Relaxed point defects in Lu2ZrO5 (Cmcm)

Each is one defect in a periodic cell, named by the atoms that it adds and removes. Nearby atoms may have rearranged, and its site needn't be the most stable one. Unless it was free, the lattice is the bulk crystal's, which may come from another functional.

One interstitial Co atom (CoLu20O50Zr10, charge +2, atomic moments summing to 2.9 μB), loosely relaxed in r2SCAN:
81
Lattice="0 0 -10.7724 0 10.9372 0 10.1484 5.4686 0" pbc="T T T"
Lu 2.037 7.025 -10.103
Lu 6.082 7.027 -10.103
Lu 10.118 6.993 -10.103
Lu 4.055 12.467 -10.094
Lu 8.147 12.465 -10.104
O 2.013 2.273 -9.851
O 0.011 7.709 -9.876
O 4.059 7.729 -9.875
O 8.107 7.711 -9.876
O 6.099 13.209 -9.852
O 4.058 10.427 -9.511
O 8.13 10.415 -9.507
O 10.136 15.881 -9.507
O 2.44 4.972 -9.406
O 5.675 4.974 -9.405
O 4.057 2.842 -8.077
Zr 1.944 3.391 -8.082
Zr 6.169 3.39 -8.083
Co 4.058 5.147 -8.082
O 2.048 8.27 -8.083
O 6.07 8.273 -8.082
O 10.115 8.294 -8.082
Zr 0.041 8.983 -8.083
Zr 4.058 9.013 -8.082
Zr 8.076 8.986 -8.083
O 8.148 13.766 -8.082
O 2.441 4.97 -6.758
O 5.675 4.972 -6.759
O 4.058 10.426 -6.652
O 8.13 10.415 -6.657
O 10.136 15.88 -6.657
O 2.014 2.272 -6.312
O 0.011 7.709 -6.289
O 4.059 7.731 -6.288
O 8.106 7.711 -6.288
O 6.099 13.209 -6.313
Lu 2.037 7.024 -6.063
Lu 6.082 7.027 -6.062
Lu 10.117 6.992 -6.061
Lu 4.055 12.465 -6.067
Lu 8.147 12.464 -6.061
Lu 2.052 3.947 -4.683
Lu 6.062 3.948 -4.684
Lu -0.001 9.418 -4.683
Lu 4.058 9.415 -4.677
Lu 8.12 9.42 -4.683
O 0.014 3.238 -4.517
O 4.058 3.203 -4.501
O 2.032 8.682 -4.491
O 6.087 8.684 -4.49
O 8.103 14.176 -4.517
O 0.011 0.541 -4.107
O 1.976 5.989 -4.133
O 6.141 5.99 -4.134
O 4.056 11.471 -4.113
O 8.105 11.481 -4.107
Zr 0.004 1.989 -2.696
O 2.044 2.732 -2.695
Zr 2.015 7.432 -2.696
Zr 6.103 7.433 -2.696
O 4.059 8.108 -2.695
O 8.13 8.149 -2.696
Zr 4.058 12.906 -2.694
Zr 8.114 12.928 -2.696
O 10.136 13.617 -2.696
O 6.073 13.67 -2.696
O 0.012 0.542 -1.285
O 1.975 5.989 -1.259
O 6.141 5.99 -1.259
O 4.055 11.472 -1.276
O 8.104 11.481 -1.285
O 0.013 3.238 -0.876
O 4.057 3.204 -0.889
O 2.032 8.683 -0.901
O 6.087 8.684 -0.902
O 8.103 14.177 -0.875
Lu 2.051 3.948 -0.708
Lu 6.063 3.948 -0.709
Lu -0.001 9.418 -0.709
Lu 4.058 9.415 -0.713
Lu 8.12 9.42 -0.709

One interstitial Co atom (CoLu20O50Zr10, charge +4, atomic moments summing to 1 μB), loosely relaxed in r2SCAN:
81
Lattice="0 0 -10.7724 0 10.9372 0 10.1484 5.4686 0" pbc="T T T"
Lu 6.059 6.99 -10.078
Lu 8.146 12.457 -10.079
O 2.03 1.857 -10.027
Lu 2.028 6.955 -10.007
Lu 10.042 7.076 -9.989
Lu 4.167 12.544 -9.99
O 8.055 7.714 -9.857
O 0.016 7.79 -9.936
O 4.04 7.791 -9.936
O 6.152 13.185 -9.856
O 0.554 10.455 -9.618
O 3.501 10.455 -9.619
O 2.029 4.83 -9.547
O 6.078 4.944 -9.503
O 8.127 10.411 -9.504
O 0.024 2.79 -8.106
O 4.035 2.79 -8.107
Zr 6.137 3.538 -8.063
O 2.029 8.179 -8.071
O 6.036 8.334 -8.1
Zr 0.044 8.958 -8.059
Zr 4.013 8.958 -8.059
Zr 8.069 9.006 -8.064
O 8.17 13.802 -8.1
Zr 2.029 3.514 -8.011
O 2.027 4.939 -6.67
O 6.083 4.948 -6.651
O 4.093 10.437 -6.724
O 8.125 10.416 -6.652
O 10.116 15.905 -6.724
O 0.009 7.746 -6.332
O 4.05 7.746 -6.333
O 8.12 7.725 -6.296
O 6.089 13.196 -6.296
O 2.03 2.257 -6.25
Lu 2.029 7.004 -6.089
Lu 6.095 7 -6.088
Lu 10.137 6.998 -6.067
Lu 4.074 12.468 -6.068
Lu 8.114 12.468 -6.089
Lu 2.029 3.936 -4.689
Lu 6.095 3.936 -4.69
Lu 4.075 9.408 -4.713
Lu 8.116 9.403 -4.691
Lu 10.137 14.876 -4.712
O 2.031 8.683 -4.53
O 6.09 8.679 -4.484
O 8.12 14.147 -4.484
O 0.011 3.191 -4.447
O 4.05 3.193 -4.447
O 2.029 6.001 -4.109
O 6.082 5.989 -4.127
O 10.117 5.969 -4.056
O 4.093 11.438 -4.057
O 8.124 11.456 -4.127
Zr 2.03 7.426 -2.768
Zr 0.046 1.979 -2.72
O 2.03 2.759 -2.709
Zr 6.138 7.4 -2.716
O 0.024 8.149 -2.674
O 4.036 8.149 -2.674
O 8.171 8.071 -2.678
Zr 4.014 12.917 -2.721
Zr 8.07 12.868 -2.716
O 6.037 13.541 -2.679
O 6.076 5.996 -1.275
O 8.131 11.463 -1.275
O 0.557 0.482 -1.161
O 2.03 6.108 -1.234
O 3.503 11.42 -1.162
O 6.152 8.693 -0.923
O 8.054 14.159 -0.923
O 0.019 3.146 -0.843
O 4.041 3.147 -0.843
Lu 2.029 3.984 -0.774
O 2.029 9.075 -0.755
Lu 4.165 9.33 -0.79
Lu 10.041 14.798 -0.788
Lu 6.058 3.95 -0.7
Lu 8.149 9.417 -0.701
Co 2.029 10.939 -0.003

One O vacancy (Lu20O49Zr10), loosely relaxed in r2SCAN:
79
Lattice="0 0 -10.7724 0 10.9372 0 10.1484 5.4686 0" pbc="T T T"
Lu 2.027 7.003 -10.083
Lu 6.095 6.994 -10.077
Lu 10.147 6.999 -10.081
Lu 4.052 12.464 -10.075
Lu 8.119 12.469 -10.083
O 2.015 2.257 -9.861
O 4.061 7.713 -9.885
O 8.131 7.724 -9.862
O 6.085 13.182 -9.885
O 10.147 13.189 -9.882
O 6.085 4.937 -9.497
O 2.045 4.954 -9.505
O -0.001 10.408 -9.502
O 4.062 10.407 -9.497
O 8.1 10.422 -9.504
O 4.066 2.774 -8.079
Zr 2.066 3.532 -8.08
Zr 6.094 3.494 -8.08
O 6.077 8.24 -8.079
O 2.029 8.27 -8.08
Zr 4.051 8.962 -8.08
Zr 8.076 8.998 -8.081
O 8.116 13.739 -8.08
Zr 10.146 14.444 -8.08
O 6.085 4.937 -6.662
O 2.046 4.954 -6.654
O 0.001 10.408 -6.658
O 4.062 10.406 -6.663
O 8.096 10.42 -6.655
O 2.014 2.258 -6.297
O 4.061 7.713 -6.274
O 8.131 7.726 -6.299
O 6.084 13.183 -6.274
O 10.146 13.189 -6.278
Lu 2.027 7.005 -6.076
Lu 6.095 6.993 -6.084
Lu 10.146 6.999 -6.079
Lu 4.051 12.462 -6.083
Lu 8.118 12.47 -6.077
Lu 2.022 3.946 -4.692
Lu 6.081 3.938 -4.69
Lu 0 9.41 -4.691
Lu 4.065 9.408 -4.692
Lu 8.126 9.413 -4.693
O 0 3.22 -4.482
O 4.05 3.22 -4.497
O 2.032 8.696 -4.492
O 6.097 8.689 -4.497
O 8.115 14.163 -4.492
O 2.022 6 -4.11
O 6.09 5.995 -4.112
O 10.144 5.996 -4.114
O 4.054 11.464 -4.112
O 8.127 11.467 -4.109
Zr -0.001 1.969 -2.692
O 2.028 2.67 -2.693
Zr 2.03 7.443 -2.694
Zr 6.095 7.436 -2.693
O -0.001 8.143 -2.694
O 4.064 8.14 -2.694
O 8.119 8.139 -2.692
Zr 4.053 12.905 -2.693
Zr 8.118 12.91 -2.693
O 6.082 13.607 -2.693
O -0.001 0.527 -1.273
O 2.022 6 -1.279
O 6.091 5.995 -1.275
O 4.053 11.464 -1.274
O 8.125 11.467 -1.278
O 0 3.221 -0.905
O 4.05 3.22 -0.89
O 2.032 8.696 -0.896
O 6.097 8.69 -0.891
O 8.114 14.163 -0.895
Lu 2.022 3.947 -0.693
Lu 6.08 3.938 -0.696
Lu 4.065 9.407 -0.696
Lu 8.126 9.414 -0.691
Lu 10.147 14.878 -0.697

One O vacancy (Lu20O49Zr10, charge -2, atomic moments summing to 1.1 μB), relaxed in r2SCAN:
79
Lattice="0 0 -10.7724 0 10.9372 0 10.1484 5.4686 0" pbc="T T T"
Lu 0 1.498 -10.084
Lu 2.033 6.991 -10.079
Lu 8.109 12.458 -10.079
Lu 6.11 7.026 -10.035
Lu 4.036 12.491 -10.034
O 1.999 2.246 -9.873
O 4.052 7.729 -9.915
O 8.148 7.715 -9.873
O 6.091 13.198 -9.914
O 10.145 13.166 -9.9
O 2.049 4.97 -9.524
O 6.087 4.951 -9.496
O 0.001 10.365 -9.506
O 4.059 10.416 -9.495
O 8.098 10.437 -9.524
O 4.135 2.71 -8.081
Zr 1.689 3.531 -8.08
Zr 6.051 3.486 -8.081
O 2.028 8.239 -8.081
O 6.008 8.177 -8.081
Zr 4.092 8.952 -8.081
Zr 8.461 8.999 -8.08
O 8.115 13.71 -8.081
Zr 10.145 14.41 -8.081
O 6.088 4.951 -6.666
O 0.001 10.366 -6.656
O 4.056 10.416 -6.666
O 2.048 4.97 -6.637
O 8.095 10.437 -6.637
O 2 2.247 -6.289
O 8.148 7.714 -6.287
O 10.145 13.166 -6.262
O 4.052 7.729 -6.246
O 6.092 13.198 -6.247
Lu 0.001 1.5 -6.078
Lu 2.033 6.99 -6.081
Lu 6.11 7.026 -6.127
Lu 4.037 12.49 -6.128
Lu 8.109 12.458 -6.082
Lu 2.017 3.944 -4.728
Lu 6.076 3.957 -4.702
Lu 4.066 9.423 -4.702
Lu 8.131 9.412 -4.727
Lu 10.146 14.866 -4.691
O 4.049 3.238 -4.499
O 2.033 8.709 -4.48
O 6.097 8.709 -4.499
O 8.111 14.179 -4.48
O 0 3.22 -4.449
O -0.001 0.501 -4.097
O 2.037 6 -4.1
O 6.089 6.012 -4.117
O 4.055 11.478 -4.118
O 8.112 11.469 -4.1
Zr 0 1.967 -2.695
O 2.036 2.649 -2.695
Zr 2.041 7.446 -2.695
Zr 6.102 7.445 -2.695
O 8.111 8.119 -2.695
O 4.068 8.155 -2.695
Zr 4.045 12.91 -2.695
Zr 8.105 12.915 -2.695
O 6.077 13.623 -2.695
O 10.146 13.591 -2.695
O 2.036 6.001 -1.289
O 6.092 6.012 -1.273
O 10.145 5.968 -1.293
O 4.051 11.478 -1.272
O 8.109 11.469 -1.289
O 0.001 3.221 -0.941
O 4.049 3.237 -0.891
O 2.033 8.709 -0.909
O 6.097 8.709 -0.891
O 8.11 14.178 -0.909
Lu 2.019 3.944 -0.662
Lu 6.076 3.957 -0.688
Lu 4.067 9.423 -0.688
Lu 8.13 9.412 -0.662
Lu 10.146 14.864 -0.699

One O vacancy (Lu20O49Zr10, charge -4), loosely relaxed in r2SCAN:
79
Lattice="0 0 -10.7724 0 10.9372 0 10.1484 5.4686 0" pbc="T T T"
Lu 2.027 6.959 -10.068
Lu 8.121 12.425 -10.066
Lu 6.1 7.03 -10.024
Lu 10.147 7.009 -10.041
Lu 4.046 12.5 -10.021
O 2.013 2.25 -9.855
O -0.001 7.716 -9.91
O 4.027 7.745 -9.947
O 8.132 7.72 -9.853
O 6.12 13.211 -9.946
O 6.121 4.95 -9.494
O 2.297 4.976 -9.522
O 0.002 10.372 -9.491
O 4.025 10.419 -9.494
O 7.847 10.441 -9.522
O 4.249 2.625 -8.08
Zr 6.087 3.481 -8.08
Zr 1.559 3.631 -8.083
O 5.892 8.087 -8.08
O 2.023 8.233 -8.079
Zr -0.001 8.938 -8.079
Zr 4.06 8.95 -8.079
Zr 8.589 9.098 -8.081
O 8.125 13.705 -8.079
O 6.119 4.95 -6.665
O 0.004 10.37 -6.668
O 4.027 10.419 -6.665
O 2.279 4.977 -6.635
O 7.864 10.445 -6.635
O 2.011 2.254 -6.309
O 8.13 7.722 -6.309
O 0 7.716 -6.247
O 4.027 7.744 -6.212
O 6.119 13.212 -6.213
Lu 2.027 6.961 -6.088
Lu 6.1 7.03 -6.135
Lu 10.144 7.008 -6.122
Lu 8.121 12.43 -6.09
Lu 4.045 12.5 -6.138
Lu 1.998 3.938 -4.774
Lu 8.147 9.407 -4.774
Lu 6.08 3.953 -4.701
Lu -0.001 9.406 -4.699
Lu 4.065 9.422 -4.7
O 4.046 3.242 -4.493
O 2.03 8.719 -4.466
O 6.099 8.711 -4.492
O 8.117 14.189 -4.465
O 10.147 8.679 -4.396
O 0 0.496 -4.116
O 1.979 5.999 -4.096
O 6.074 6.009 -4.115
O 4.072 11.479 -4.116
O 8.169 11.468 -4.097
Zr -0.001 1.952 -2.696
O 2.049 2.613 -2.695
Zr 2.029 7.444 -2.693
Zr 6.111 7.448 -2.693
O 0 8.131 -2.693
O 8.097 8.083 -2.695
O 4.06 8.15 -2.693
Zr 4.036 12.917 -2.694
Zr 8.12 12.913 -2.692
O 6.086 13.618 -2.693
O 1.966 6 -1.287
O 6.072 6.009 -1.271
O 10.142 5.961 -1.278
O 4.075 11.48 -1.271
O 8.183 11.469 -1.287
O 10.147 8.676 -1
O 4.045 3.243 -0.896
O 2.03 8.719 -0.919
O 6.1 8.711 -0.895
O 8.117 14.187 -0.92
Lu 6.079 3.952 -0.686
Lu 4.066 9.422 -0.686
Lu 10.147 14.874 -0.685
Lu 1.996 3.939 -0.61
Lu 8.149 9.408 -0.613

One O vacancy (Lu20O49Zr10, charge -3, atomic moments summing to 0.6 μB), loosely relaxed in r2SCAN:
79
Lattice="0 0 -10.7724 0 10.9372 0 10.1484 5.4686 0" pbc="T T T"
Lu 2.031 6.978 -10.082
Lu 8.114 12.447 -10.082
Lu 6.108 7.035 -10.023
Lu 10.147 6.978 -10.045
Lu 4.038 12.502 -10.022
O 2.001 2.262 -9.869
O 4.035 7.737 -9.942
O 8.144 7.733 -9.868
O 6.109 13.205 -9.942
O 10.147 13.173 -9.914
O 2.172 4.971 -9.539
O 6.107 4.951 -9.497
O 0.005 10.359 -9.503
O 4.04 10.419 -9.497
O 7.974 10.44 -9.54
O 4.228 2.648 -8.081
Zr 6.079 3.482 -8.081
Zr 1.598 3.604 -8.079
O 5.914 8.111 -8.081
O 2.022 8.227 -8.081
Zr 4.067 8.948 -8.081
Zr 8.551 9.074 -8.08
O 8.124 13.7 -8.081
Zr 10.147 14.404 -8.081
O 6.106 4.951 -6.664
O 0.003 10.358 -6.659
O 4.037 10.419 -6.665
O 2.183 4.97 -6.622
O 7.957 10.437 -6.622
O 2.002 2.262 -6.293
O 8.144 7.731 -6.293
O 4.035 7.737 -6.219
O 6.109 13.205 -6.22
O 10.147 13.173 -6.249
Lu -0.001 1.509 -6.117
Lu 2.032 6.977 -6.081
Lu 6.108 7.035 -6.138
Lu 8.114 12.445 -6.082
Lu 4.038 12.502 -6.139
Lu 2.019 3.933 -4.738
Lu 6.081 3.956 -4.702
Lu 4.062 9.424 -4.703
Lu 8.126 9.402 -4.738
Lu 10.146 14.868 -4.691
O 4.055 3.238 -4.491
O 2.03 8.713 -4.469
O 6.09 8.708 -4.491
O 8.114 14.183 -4.469
O 10.147 8.689 -4.431
O 2.012 5.995 -4.096
O 6.081 6.011 -4.117
O 10.147 5.969 -4.105
O 4.064 11.479 -4.118
O 8.141 11.465 -4.097
O 2.042 2.633 -2.694
Zr 2.035 7.442 -2.695
Zr 6.099 7.44 -2.694
Zr 10.147 7.428 -2.695
O 4.063 8.148 -2.695
O 8.103 8.102 -2.694
Zr 4.046 12.907 -2.694
Zr 8.112 12.912 -2.696
O 6.082 13.616 -2.695
O 10.147 13.589 -2.695
O 2.01 5.995 -1.293
O 6.08 6.011 -1.271
O 10.142 5.968 -1.285
O 4.062 11.479 -1.271
O 8.135 11.465 -1.293
O -0.001 3.222 -0.957
O 4.055 3.239 -0.897
O 2.03 8.714 -0.921
O 6.09 8.709 -0.898
O 8.114 14.183 -0.921
Lu 2.019 3.933 -0.651
Lu 6.081 3.956 -0.687
Lu 4.062 9.424 -0.687
Lu 8.127 9.402 -0.653
Lu 10.146 14.867 -0.697

One O vacancy (Lu20O49Zr10, charge -1, atomic moments summing to 0.5 μB), loosely relaxed in r2SCAN:
79
Lattice="0 0 -10.7724 0 10.9372 0 10.1484 5.4686 0" pbc="T T T"
Lu 0.002 1.536 -10.086
Lu 2.025 6.994 -10.076
Lu 6.087 7.005 -10.079
Lu 4.064 12.474 -10.079
Lu 8.125 12.462 -10.076
O 2.034 2.243 -9.874
O 0 7.716 -9.861
O 4.052 7.713 -9.872
O 8.117 7.71 -9.875
O 6.098 13.182 -9.872
O 2.042 4.944 -9.499
O 6.098 4.947 -9.494
O 0.003 10.415 -9.481
O 4.056 10.415 -9.493
O 8.106 10.411 -9.498
O 0.001 2.805 -8.083
O 4.071 2.809 -8.082
Zr 2.027 3.505 -8.078
Zr 6.097 3.502 -8.077
O 2.024 8.271 -8.073
O 6.079 8.276 -8.082
Zr 0 8.977 -8.056
Zr 4.052 8.97 -8.076
Zr 8.12 8.973 -8.079
O 8.125 13.74 -8.073
O 2.015 4.949 -6.659
O 6.112 4.943 -6.659
O 4.039 10.412 -6.659
O 8.133 10.417 -6.66
O 0.001 10.418 -6.624
O 2.036 2.258 -6.304
O 0 7.739 -6.261
O 4.051 7.717 -6.283
O 8.111 7.725 -6.304
O 6.097 13.187 -6.283
Lu -0.001 1.524 -6.053
Lu 2.017 7.002 -6.064
Lu 6.084 7 -6.078
Lu 4.064 12.47 -6.078
Lu 8.13 12.47 -6.065
Lu 2.027 3.918 -4.684
Lu 6.101 3.953 -4.681
Lu 4.05 9.422 -4.683
Lu 8.121 9.388 -4.686
Lu 0.002 9.488 -4.63
O 0 3.177 -4.504
O 4.07 3.221 -4.515
O 2.02 8.679 -4.489
O 6.079 8.689 -4.515
O 8.131 14.149 -4.489
O 2.016 5.984 -4.102
O 5.944 6.004 -4.115
O 4.205 11.473 -4.114
O 8.133 11.454 -4.102
Zr 0.001 1.847 -2.761
O 2.08 2.736 -2.69
Zr 2.033 7.438 -2.692
Zr 6.106 7.442 -2.697
O 0.001 8.135 -2.683
O 4.058 8.162 -2.688
O 8.072 8.209 -2.69
Zr 4.047 12.911 -2.696
Zr 8.12 12.907 -2.692
O 6.094 13.63 -2.688
O 0.004 0.504 -1.256
O 2.031 5.996 -1.272
O 6.094 6 -1.271
O 4.058 11.468 -1.271
O 8.123 11.464 -1.272
O 0.002 3.202 -0.896
O 4.074 3.223 -0.875
O 2.03 8.685 -0.882
O 6.078 8.691 -0.876
O 8.122 14.153 -0.881
Lu 2.02 3.93 -0.714
Lu 6.096 3.945 -0.693
Lu 0.002 9.405 -0.691
Lu 4.056 9.415 -0.693
Lu 8.132 9.397 -0.714

One O vacancy (Lu48O119Zr24, charge +2), relaxed in r2SCAN:
191
Lattice="0 10.9372 10.7724 0 10.9372 -10.7724 -12.1781 0 10.7724" pbc="T T T"
O -0.001 10.457 -9.41
Zr 0 8.988 -8.06
Lu 0.001 12.521 -6.367
O -2.035 13.157 -6.336
O 0.001 7.684 -6.225
Lu -4.083 9.404 -4.688
Lu -2.015 14.818 -4.715
O -2.05 8.683 -4.489
O 0 13.762 -4.517
O -3.994 11.469 -4.111
Zr -2.068 7.413 -2.687
O -4.077 8.127 -2.695
O 0 8.104 -2.703
Zr -4.074 12.906 -2.689
O -6.078 13.585 -2.707
O -2.014 13.673 -2.656
O 0 19.089 -2.677
Zr 0 13.112 -2.503
O 0 11.43 -1.509
O -2.045 5.987 -1.281
O -8.114 11.449 -1.283
O -4.05 11.464 -1.283
O -2.028 16.94 -1.245
O 0 3.224 -0.917
O -6.102 8.684 -0.898
O -2.036 8.689 -0.913
O -4.076 14.159 -0.891
O 0 14.214 -0.839
Lu -2.038 3.932 -0.72
Lu -8.13 9.397 -0.696
Lu -4.073 9.402 -0.697
Lu 0 9.375 -0.72
Lu -6.103 14.876 -0.693
Lu 0 20.35 -0.678
Lu -2.097 14.913 -0.643
Lu 0.001 1.555 0.647
Lu -6.092 6.991 0.691
Lu -2.037 7.002 0.683
Lu -8.111 12.45 0.678
Lu -4.064 12.447 0.694
Lu -2.027 17.95 0.717
Lu 0 12.454 0.751
O -2.036 2.248 0.878
O -8.125 7.708 0.912
O -4.063 7.711 0.884
O 0 7.719 0.863
O -10.141 13.186 0.878
O -6.087 13.172 0.891
O -2.023 13.178 0.878
O -4.052 18.645 0.912
O 0 18.695 0.959
O -0.004 10.406 1.214
O -6.096 4.934 1.273
O -2.069 4.949 1.254
O -8.131 10.401 1.277
O -4.056 10.398 1.272
O -6.089 15.871 1.272
O -2.05 15.889 1.306
O 0.001 2.823 2.633
Zr -2.085 3.521 2.648
Zr -10.092 14.459 2.648
O -4.073 2.803 2.68
Zr -6.104 3.496 2.687
O -2.02 8.247 2.681
O -10.163 8.286 2.731
O -6.08 8.261 2.694
Zr -8.097 8.968 2.697
Zr -4.05 8.956 2.691
Zr -0.001 8.955 2.68
O -8.104 13.741 2.68
O -4.049 13.718 2.686
O 0 13.687 2.669
Zr -6.074 14.434 2.686
Zr -2.037 14.42 2.704
O -2.014 19.223 2.731
Zr -4.081 19.905 2.697
O -6.089 4.931 4.107
O -1.989 4.91 4.116
O -8.078 10.401 4.117
O -4.039 10.391 4.107
O -10.183 15.847 4.116
O -6.082 15.868 4.107
O -2.026 15.859 4.111
O -4.095 21.337 4.118
O -12.176 10.422 4.316
O -10.142 13.158 4.436
O -6.09 2.234 4.489
O -8.101 7.705 4.495
O -4.041 7.691 4.488
O -0.001 7.709 4.468
O -6.088 13.172 4.488
O -2.028 13.171 4.489
O -8.138 18.628 4.488
O -4.077 18.641 4.496
Lu -4.069 1.513 4.677
Lu -10.101 6.963 4.685
Lu -6.07 6.985 4.692
Lu -2.015 6.969 4.698
Lu -4.06 12.445 4.689
Lu -0.001 12.446 4.693
Lu -8.108 12.451 4.677
Lu -6.108 17.921 4.693
Lu -2.076 17.901 4.686
Lu -10.145 3.924 6.08
Lu -6.086 3.931 6.071
Lu -12.177 9.181 6.056
Lu -8.094 9.405 6.083
Lu -4.043 9.39 6.074
Lu 0 9.393 6.066
Lu -10.163 14.819 6.057
Lu -6.092 14.868 6.071
Lu -2.033 14.861 6.08
Lu -8.135 20.327 6.074
O -8.114 3.209 6.274
O -4.033 3.222 6.267
O -2.018 8.649 6.276
O -10.126 8.682 6.283
O -6.071 8.684 6.281
O -4.064 14.146 6.275
O 0 14.144 6.275
O -8.145 14.16 6.267
O -6.106 19.621 6.281
O -1.946 5.937 6.676
O -10.126 5.985 6.654
O -6.073 5.984 6.66
O -4.056 11.446 6.655
O -0.003 11.445 6.653
O -8.187 11.47 6.66
O -10.237 16.874 6.675
O -6.112 16.921 6.66
O -2.06 16.922 6.654
Zr -8.12 1.948 8.067
O -10.148 2.654 8.07
Zr -10.109 7.413 8.084
Zr -6.067 7.423 8.078
Zr -2.012 7.414 8.08
O -8.101 8.127 8.077
O -4.035 8.117 8.08
Zr -8.104 12.906 8.084
Zr -4.058 12.885 8.067
Zr 0 12.892 8.061
O -6.101 13.585 8.066
O -2.03 13.592 8.07
O -10.163 13.673 8.117
Zr -10.166 18.351 8.079
Zr -6.111 18.36 8.078
O -8.143 19.054 8.079
O -10.125 5.987 9.492
O -6.078 5.989 9.497
O -4.058 11.449 9.489
O -8.124 11.464 9.488
O -10.146 16.94 9.527
O -6.094 16.926 9.498
O -8.117 3.207 9.86
O -10.143 8.689 9.859
O -6.076 8.683 9.875
O -2.015 8.68 9.89
O -4.061 14.145 9.86
O -8.102 14.158 9.882
O -10.163 19.617 9.889
Lu -10.14 3.932 10.052
Lu -8.105 9.401 10.075
Lu -4.049 9.397 10.076
Lu -10.081 14.913 10.128
Lu -6.075 14.876 10.08
Lu -4.066 12.45 11.45
Lu -10.141 7.002 11.456
Lu -6.086 6.991 11.464
Lu -8.114 12.447 11.467
Lu -10.151 17.95 11.489
O -8.115 7.71 11.656
O -10.155 13.177 11.65
O -6.091 13.171 11.664
O -10.116 4.949 12.026
O -8.126 10.398 12.044
O -4.053 10.401 12.049
O -10.133 15.888 12.078
O -10.159 8.248 13.453
O -6.098 8.26 13.466
Zr -8.128 8.955 13.464
O -8.128 13.718 13.459
Zr -10.14 14.418 13.476
O -12.177 10.4 14.856
O -8.132 10.391 14.88
O -10.145 15.858 14.883
O -10.151 13.17 15.262
Lu -10.165 6.97 15.47
Lu -8.118 12.444 15.461
O -10.16 8.649 17.047
O -8.13 11.446 17.427
O -12.175 11.453 20.27

One O vacancy (Lu20O49Zr10, charge +2), loosely relaxed in HSE06:
79
Lattice="0 0 -10.7724 0 10.9372 0 10.1484 5.4686 0" pbc="T T T"
Lu 0.001 1.56 -10.071
Lu 2.028 7.027 -10.065
Lu 6.069 6.995 -10.077
Lu 4.081 12.464 -10.077
Lu 8.122 12.496 -10.065
O 2.034 2.271 -9.897
O 4.044 7.734 -9.861
O 8.116 7.739 -9.898
O 6.105 13.203 -9.862
O 0.001 7.792 -9.838
O 6.114 4.945 -9.493
O 2.079 4.973 -9.48
O 4.036 10.414 -9.493
O 8.071 10.441 -9.48
O 0.001 10.464 -9.468
O 0.001 2.799 -8.149
O 4.07 2.827 -8.09
Zr 2.091 3.526 -8.106
Zr 6.098 3.519 -8.078
O 2.002 8.305 -8.053
O 6.079 8.295 -8.091
Zr 0.001 9.002 -8.075
Zr 4.051 8.987 -8.078
Zr 8.058 8.994 -8.106
O 8.148 13.775 -8.053
O 1.996 4.905 -6.651
O 6.07 4.933 -6.655
O 4.081 10.401 -6.655
O 8.154 10.374 -6.651
O 0.002 10.422 -6.481
Lu 0.001 1.58 -6.362
O 2.034 2.233 -6.34
O 0 7.708 -6.255
O 4.06 7.71 -6.29
O 8.115 7.701 -6.34
O 6.089 13.179 -6.29
Lu 2.061 6.952 -6.087
Lu 6.081 6.983 -6.091
Lu 8.089 12.42 -6.088
Lu 4.069 12.451 -6.091
Lu 2.018 3.885 -4.706
Lu 6.077 3.939 -4.691
Lu 0.001 9.185 -4.733
Lu 4.073 9.407 -4.691
Lu 8.133 9.354 -4.706
O 0.001 2.812 -4.507
O 4.035 3.217 -4.489
O 2.043 8.656 -4.486
O 6.115 8.686 -4.489
O 8.107 14.124 -4.486
O 1.975 5.951 -4.103
O 6.161 6.002 -4.107
O 8.174 11.42 -4.103
O 3.988 11.47 -4.106
O 2.016 2.721 -2.656
Zr 2.045 7.403 -2.69
Zr 6.071 7.43 -2.686
O 0.001 8.125 -2.696
O 4.061 8.101 -2.703
O 8.135 8.189 -2.656
Zr 4.08 12.898 -2.686
Zr 8.106 12.871 -2.69
O 6.089 13.569 -2.703
Zr 0.002 2.186 -2.505
O 0 0.53 -1.47
O 2.045 6.017 -1.255
O 6.098 6.008 -1.279
O 4.05 11.476 -1.279
O 8.106 11.485 -1.254
O 4.088 3.222 -0.904
O 0.001 3.301 -0.869
O 2.015 8.691 -0.915
O 6.062 8.691 -0.904
O 8.134 14.159 -0.914
Lu 2.112 3.989 -0.668
Lu 6.109 3.952 -0.693
Lu 0.001 9.407 -0.702
Lu 4.041 9.421 -0.693
Lu 8.038 9.458 -0.667
